Relaxed surfaces of LuCrO3 (Pnma)

Miller indices refer to the conventional cell with roughly a = 5.5 Å, b = 7.5 Å, c = 5.2 Å. A slab's termination, or an adsorbate's site, needn't be the most stable one. Unless it was free, the lattice is the bulk crystal's, which may come from another functional.

A (010) slab with OH added as an adsorbate (4 Cr, 1 H, 4 Lu and 13 O atoms, net moment 1 μB), relaxed in r2SCAN+U with the first 7 atoms held:
22
Lattice="5.1673 0 0 0 5.5015 0 0 0 22.7246" pbc="T T F"
Cr 2.502 2.936 6.507
O 1.222 1.763 6.764
O 1.645 4.421 6.789
O 3.316 2.474 8.114
Lu 2.375 0.385 8.219
Lu 0.18 3.217 8.214
O 4.416 5.199 8.32
O 0.972 1.679 9.62
O 1.542 4.396 9.594
Cr 5.111 0.005 10.085
Cr 2.556 2.761 10.145
O 4.134 3.864 10.639
O 3.569 1.11 10.702
O 1.918 3.052 11.924
O 0.738 0.277 11.971
Lu 5.054 2.397 11.976
Lu 2.781 5.027 12.1
O 4.347 3.971 13.425
O 4.261 1.186 13.698
Cr 0.143 5.36 13.672
O 1.887 5.223 14.228
H 2.211 4.743 14.993

A (010) slab with OH added as an adsorbate (4 Cr, 1 H, 4 Lu and 13 O atoms, net moment 1 μB), relaxed in r2SCAN+U with the first 7 atoms held:
22
Lattice="5.1673 0 0 0 5.5015 0 0 0 22.7246" pbc="T T F"
Cr 2.502 2.936 6.507
O 1.222 1.763 6.764
O 1.645 4.421 6.789
O 3.316 2.474 8.114
Lu 2.375 0.385 8.219
Lu 0.18 3.217 8.214
O 4.416 5.199 8.32
O 0.979 1.673 9.61
O 1.548 4.399 9.598
Cr 5.11 0.008 10.086
Cr 2.561 2.755 10.137
O 4.14 3.857 10.629
O 3.574 1.113 10.712
O 1.918 3.045 11.918
O 0.727 0.285 11.974
Lu 5.056 2.411 11.998
Lu 2.769 5.008 12.08
O 4.339 4.011 13.416
Cr 0.157 5.388 13.687
O 4.342 1.252 13.782
O 1.911 5.228 14.21
H 2.243 4.742 14.967

A (010) slab with O added as an adsorbate (4 Cr, 4 Lu and 13 O atoms, net moment 2 μB), relaxed in r2SCAN+U with the first 7 atoms held:
21
Lattice="5.1673 0 0 0 5.5015 0 0 0 22.7246" pbc="T T F"
Cr 2.502 2.936 6.507
O 1.222 1.763 6.764
O 1.645 4.421 6.789
O 3.316 2.474 8.114
Lu 2.375 0.385 8.219
Lu 0.18 3.217 8.214
O 4.416 5.199 8.32
O 0.979 1.683 9.626
O 1.539 4.391 9.58
Cr 5.11 0.007 10.08
Cr 2.569 2.77 10.149
O 4.144 3.87 10.644
O 3.581 1.111 10.735
O 0.76 0.273 11.947
O 1.946 3.073 11.929
Lu 5.09 2.419 11.98
Lu 2.828 5.025 12.179
O 4.447 3.994 13.391
Cr 0.258 5.389 13.646
O 4.335 1.159 13.706
O 1.748 5.238 14.265

A (010) slab with O2H added as an adsorbate (4 Cr, 1 H, 4 Lu and 14 O atoms, net moment 1 μB), relaxed in r2SCAN+U with the first 7 atoms held:
23
Lattice="5.1673 0 0 0 5.5015 0 0 0 22.7246" pbc="T T F"
Cr 2.502 2.936 6.507
O 1.222 1.763 6.764
O 1.645 4.421 6.789
O 3.316 2.474 8.114
Lu 2.375 0.385 8.219
Lu 0.18 3.217 8.214
O 4.416 5.199 8.32
O 0.952 1.669 9.623
O 1.541 4.405 9.607
Cr 2.535 2.752 10.136
Cr 5.102 5.495 10.086
O 3.537 1.083 10.619
O 4.124 3.846 10.609
O 1.883 3.044 11.907
Lu 5.012 2.37 11.963
Lu 2.754 5.038 12.028
O 0.708 0.254 12.08
O 4.314 3.88 13.392
O 3.88 1.031 13.456
Cr 5.106 5.361 13.761
O 1.334 5.498 14.914
O 0.326 5.134 15.916
H 0.534 4.201 16.082

A (010) slab with O2H added as an adsorbate (4 Cr, 1 H, 4 Lu and 14 O atoms, net moment 1 μB), relaxed in r2SCAN+U with the first 7 atoms held:
23
Lattice="5.1673 0 0 0 5.5015 0 0 0 22.7246" pbc="T T F"
Cr 2.502 2.936 6.507
O 1.222 1.763 6.764
O 1.645 4.421 6.789
O 3.316 2.474 8.114
Lu 2.375 0.385 8.219
Lu 0.18 3.217 8.214
O 4.416 5.199 8.32
O 0.96 1.663 9.603
O 1.538 4.407 9.608
Cr 5.1 0.008 10.078
Cr 2.527 2.749 10.14
O 3.544 1.093 10.631
O 4.126 3.849 10.625
O 1.855 3.041 11.903
Lu 4.975 2.386 12.015
Lu 2.769 5.012 12.034
O 0.734 0.311 12.087
O 4.32 3.903 13.425
O 3.832 0.963 13.457
Cr 0.033 5.363 13.72
H 2.701 0.255 14.524
O 2.038 5.028 14.724
O 0.901 0.298 15.208

A (010) slab with O2H added as an adsorbate (4 Cr, 1 H, 4 Lu and 14 O atoms, net moment 1 μB), relaxed in r2SCAN+U with the first 7 atoms held:
23
Lattice="5.1673 0 0 0 5.5015 0 0 0 22.7246" pbc="T T F"
Cr 2.502 2.936 6.507
O 1.222 1.763 6.764
O 1.645 4.421 6.789
O 3.316 2.474 8.114
Lu 2.375 0.385 8.219
Lu 0.18 3.217 8.214
O 4.416 5.199 8.32
O 0.96 1.682 9.629
O 1.54 4.397 9.597
Cr 5.103 0 10.083
Cr 2.553 2.759 10.142
O 4.133 3.858 10.629
O 3.549 1.093 10.652
Lu 5.057 2.386 11.948
O 1.929 3.046 11.931
O 0.728 0.27 11.995
Lu 2.781 5.03 12.098
O 4.425 3.935 13.407
O 4.009 1.101 13.507
Cr 0.096 5.379 13.7
H 2.572 1.328 14.25
O 1.827 5.078 14.381
O 1.693 1.014 14.643

A (010) slab (4 Cr, 4 Lu and 12 O atoms), relaxed in r2SCAN+U with the first 7 atoms held:
20
Lattice="5.1673 0 0 0 5.5015 0 0 0 22.7246" pbc="T T F"
Cr 2.502 2.936 6.507
O 1.222 1.763 6.764
O 1.645 4.421 6.789
O 3.316 2.474 8.114
Lu 2.375 0.385 8.219
Lu 0.18 3.217 8.214
O 4.416 5.199 8.32
O 0.959 1.66 9.609
O 1.541 4.407 9.608
Cr 2.522 2.751 10.143
Cr 5.104 5.499 10.08
O 3.543 1.089 10.615
O 4.126 3.844 10.615
O 1.836 3.049 11.904
Lu 4.961 2.361 12.002
Lu 2.764 5.032 12.007
O 0.732 0.273 12.11
O 4.23 3.826 13.434
O 3.806 0.982 13.462
Cr 5.087 5.312 13.716
